Relaxed structures from a DFT study of one Ag atom on free-standing monolayer 1T-PtS2 with one S vacancy in the upper face

They can include metastable forms and reference structures, such as a clean host or a free molecule. Learned potentials proposed many of the starting structures, and made any amorphous part.

A slab (AgPt16S31, net moment 1 μB), relaxed in r2SCAN+rVV10:
48
Lattice="14.0943 0 0 -7.0471 12.206 0 0 0 16" pbc="T T F"
S 10.42 2.12 6.471
S 0.011 2.01 6.57
S 7.022 2.045 6.583
S 3.544 2.055 6.581
S -1.763 5.08 6.568
S 1.765 5.079 6.589
S 5.27 5.093 6.601
S 8.785 5.099 6.58
S -3.527 8.134 6.577
S 0.008 8.135 6.575
S 3.533 8.14 6.589
S 7.039 8.092 6.569
S -5.279 11.186 6.575
S -1.76 11.194 6.579
S 1.768 11.194 6.57
S 5.316 11.195 6.573
Pt 1.769 0.994 7.797
Pt 5.277 1.019 7.838
Pt 8.803 1.029 7.81
Pt 12.346 1.014 7.778
Pt -0.006 4.056 7.815
Pt 7.035 4.075 7.836
Pt 10.556 4.07 7.807
Pt -1.759 7.115 7.819
Pt 1.765 7.12 7.83
Pt 8.804 7.123 7.833
Pt -3.516 10.167 7.821
Pt 0.007 10.173 7.82
Pt 3.536 10.185 7.816
Pt 7.075 10.175 7.797
Pt 3.51 4.057 7.853
Pt 5.288 7.137 7.851
S 10.596 0.026 9.033
S 12.322 3.022 9.032
S 1.729 3.015 9.082
S 5.281 3.048 9.097
S 8.802 3.056 9.066
S -3.519 6.103 9.074
S -0.003 6.096 9.069
S 3.521 6.104 9.089
S 7.049 6.107 9.094
S -1.752 9.149 9.07
S -5.28 9.174 9.078
S 1.768 9.162 9.069
S 5.305 9.198 9.078
S -3.543 12.188 9.083
S 0.002 12.203 9.075
Ag -7.031 12.198 9.529

A slab (AgPt16S31, net moment 1 μB), relaxed in r2SCAN+rVV10:
48
Lattice="14.0943 0 0 -7.0471 12.206 0 0 0 16" pbc="T T F"
Ag 7.042 9.761 6.066
S 7.045 7.546 7.002
S 7.045 2.018 7.417
S -0.002 2.066 7.419
S 3.531 2.062 7.438
S 10.557 2.063 7.437
S 5.26 5.024 7.385
S 8.831 5.024 7.385
S -1.769 5.092 7.413
S 1.766 5.092 7.413
S -3.53 8.156 7.359
S -0.002 8.153 7.389
S 3.527 8.157 7.359
S -5.332 11.241 7.448
S -1.773 11.209 7.402
S 1.769 11.209 7.402
S 5.329 11.241 7.448
Pt 1.731 1.058 8.627
Pt 12.36 1.058 8.627
Pt 7.045 4.054 8.645
Pt -1.77 7.142 8.634
Pt 1.767 7.142 8.634
Pt 5.292 7.105 8.563
Pt 8.799 7.105 8.562
Pt -3.547 10.176 8.628
Pt -0.002 10.186 8.642
Pt 3.543 10.177 8.628
Pt 5.261 1.02 8.672
Pt 8.83 1.02 8.672
Pt -0.002 4.098 8.665
Pt 3.513 4.068 8.681
Pt 10.577 4.069 8.681
Pt 7.046 10.341 8.787
S 7.046 6.11 9.834
S 5.335 9.153 9.83
S 8.757 9.153 9.83
S 3.465 0 9.901
S 7.045 0.006 9.898
S 10.626 0.001 9.901
S -1.723 3.045 9.934
S 1.719 3.045 9.934
S 5.285 3.058 9.923
S 8.806 3.058 9.923
S -0.002 6.143 9.894
S -3.55 6.153 9.884
S 3.546 6.153 9.884
S -1.784 9.176 9.871
S 1.781 9.176 9.871

A slab (AgPt16S31, net moment 1 μB), relaxed in r2SCAN+rVV10:
48
Lattice="14.0943 0 0 -7.0471 12.206 0 0 0 16" pbc="T T F"
Ag 7.028 12.199 5.896
S 10.449 2.1 7.517
S 7.041 8.003 7.516
S 0.005 1.977 7.608
S 7.033 2.039 7.595
S 3.552 2.054 7.595
S -1.774 5.093 7.567
S 1.775 5.093 7.58
S 5.28 5.074 7.595
S 8.79 5.077 7.583
S -3.526 8.126 7.567
S 0.005 8.143 7.577
S 3.53 8.132 7.577
S -5.335 11.226 7.607
S -1.751 11.201 7.58
S 1.758 11.201 7.577
S 5.36 11.235 7.619
Pt 1.755 1.016 8.829
Pt 8.816 1.021 8.837
Pt 12.356 1.03 8.832
Pt -0.005 4.08 8.805
Pt 7.039 4.066 8.848
Pt 10.562 4.07 8.824
Pt -1.76 7.124 8.828
Pt 1.764 7.127 8.836
Pt 5.29 7.128 8.837
Pt 8.804 7.116 8.823
Pt -3.518 10.165 8.804
Pt 0.005 10.174 8.836
Pt 3.53 10.178 8.804
Pt 7.068 10.189 8.832
Pt 5.269 1.014 8.853
Pt 3.511 4.06 8.853
S 7.047 -0.001 10.089
S 10.606 0.01 10.06
S -1.754 3.041 10.057
S 1.724 3.033 10.086
S 5.275 3.048 10.104
S 8.812 3.054 10.085
S -3.519 6.108 10.08
S -0.002 6.083 10.058
S 3.521 6.107 10.089
S 7.049 6.108 10.085
S -5.293 9.171 10.056
S -1.782 9.166 10.058
S 1.794 9.175 10.058
S 5.31 9.183 10.06
S -3.56 12.186 10.086

A slab (AgPt16S31, net moment 1 μB), relaxed in r2SCAN+rVV10:
48
Lattice="14.0943 0 0 -7.0471 12.206 0 0 0 16" pbc="T T F"
S -0.365 2.358 6.459
S -5.19 10.714 6.459
S 5.287 11.192 6.633
S 10.444 2.083 6.683
S 8.732 5.044 6.739
S -1.822 5.115 6.701
S 7.024 8.007 6.683
S -3.531 8.074 6.701
S 3.524 8.131 6.749
S 1.755 11.196 6.749
S 1.78 5.106 6.839
S 0.001 8.14 6.768
S -1.737 11.198 6.839
S 6.959 2.019 6.858
S 5.226 5.021 6.858
Ag 1.015 0.588 7.064
S 3.312 1.914 7.378
Pt 12.272 1.065 7.796
Pt 7.057 10.099 7.796
Pt 8.812 1.015 8.014
Pt 10.529 4.062 7.965
Pt -0.073 4.15 7.987
Pt -1.776 7.114 7.988
Pt 5.283 7.128 8.014
Pt 8.78 7.091 7.965
Pt 1.764 7.152 8.037
Pt -3.492 10.071 7.987
Pt 0.027 10.162 8.037
Pt 3.548 10.188 7.954
Pt 7.015 4.053 8.079
Pt 5.315 0.95 8.208
Pt 3.478 4.131 8.208
S 10.665 0.013 9.174
S 12.296 3.026 9.172
S 10.549 6.093 9.221
S 8.766 9.139 9.172
S 5.342 9.233 9.174
Pt 2.343 1.355 9.347
S 8.813 3.043 9.279
S 7.04 6.114 9.279
S -0.021 6.156 9.288
S 3.532 6.213 9.326
S -1.729 9.113 9.288
S 1.808 9.184 9.264
S 0.098 12.162 9.326
S 5.302 3.063 9.441
S 1.569 3.448 9.54
S -3.279 11.845 9.541

A slab (AgPt16S31, net moment 1 μB), relaxed in r2SCAN+rVV10:
48
Lattice="14.0943 0 0 -7.0471 12.206 0 0 0 16" pbc="T T F"
S -0.257 2.287 6.287
S -5.198 10.845 6.289
S 5.291 11.194 6.356
S 3.545 2.05 6.544
S 6.979 2.021 6.539
S 10.501 2.061 6.467
S 5.237 5.036 6.539
S -1.797 5.092 6.498
S 8.762 5.061 6.509
S -3.538 8.108 6.498
S -0.016 8.131 6.525
S 3.512 8.12 6.478
S 7.033 8.067 6.467
S 1.74 11.192 6.477
S 1.743 5.088 6.553
S -1.772 11.175 6.553
Ag 1.395 0.809 7.139
Pt 12.316 1.044 7.55
Pt 7.061 10.147 7.551
Pt 8.805 1.011 7.741
Pt 10.538 4.053 7.741
Pt 5.276 7.124 7.741
Pt 8.777 7.104 7.741
Pt 3.537 10.182 7.675
Pt 5.253 0.982 7.836
Pt 7.006 4.048 7.785
Pt -0.043 4.098 7.775
Pt 3.474 4.062 7.837
Pt -1.782 7.111 7.759
Pt 1.758 7.131 7.769
Pt -3.521 10.124 7.775
Pt 0.005 10.167 7.768
S 5.325 9.233 8.91
S 3.61 12.205 8.91
S 8.789 3.034 9.012
S 12.313 2.988 8.954
S -0.01 6.137 9.048
S 3.528 6.139 9.022
S 7.02 6.098 9.012
S 10.541 6.088 8.992
S -1.739 9.133 9.048
S 1.8 9.18 8.985
S 8.742 9.173 8.954
S 0.032 12.195 9.022
S 5.248 3.032 9.066
S 1.686 3.34 9.231
S -3.313 11.999 9.232
Pt 2.142 1.238 9.713

A slab (Pt16S31), relaxed in r2SCAN+rVV10:
47
Lattice="14.0943 0 0 -7.0471 12.206 0 0 0 16" pbc="T T F"
S -0.002 2.026 6.711
S -5.297 11.196 6.713
S 5.292 11.196 6.713
S 3.531 2.041 6.776
S 7.044 2.044 6.794
S 10.556 2.042 6.775
S -1.772 5.08 6.754
S 1.766 5.08 6.754
S 5.29 5.083 6.792
S 8.799 5.083 6.793
S -3.537 8.137 6.755
S -0.003 8.139 6.752
S 3.532 8.137 6.754
S 7.045 8.125 6.775
S -1.768 11.201 6.755
S 1.763 11.201 6.755
Pt 1.711 0.991 7.927
Pt 12.378 0.992 7.927
Pt 7.045 10.228 7.928
Pt 5.261 1.016 8.027
Pt 8.828 1.016 8.027
Pt -0.003 4.057 7.981
Pt 3.508 4.053 8.025
Pt 10.581 4.053 8.025
Pt -1.767 7.12 7.998
Pt 1.762 7.12 7.998
Pt 5.291 7.142 8.026
Pt 8.798 7.141 8.026
Pt -3.538 10.18 7.982
Pt -0.003 10.177 7.999
Pt 3.533 10.18 7.982
Pt 7.044 4.07 8.051
S -1.725 2.998 9.233
S 1.72 2.998 9.233
S -0.002 6.097 9.24
S -5.316 9.217 9.234
S -1.771 9.16 9.24
S 1.766 9.16 9.24
S 5.311 9.217 9.234
S -3.595 12.201 9.234
S 3.589 12.202 9.234
S 7.045 0.001 9.255
S 5.271 3.047 9.289
S 8.818 3.047 9.288
S -3.525 6.105 9.254
S 3.52 6.105 9.254
S 7.044 6.118 9.288
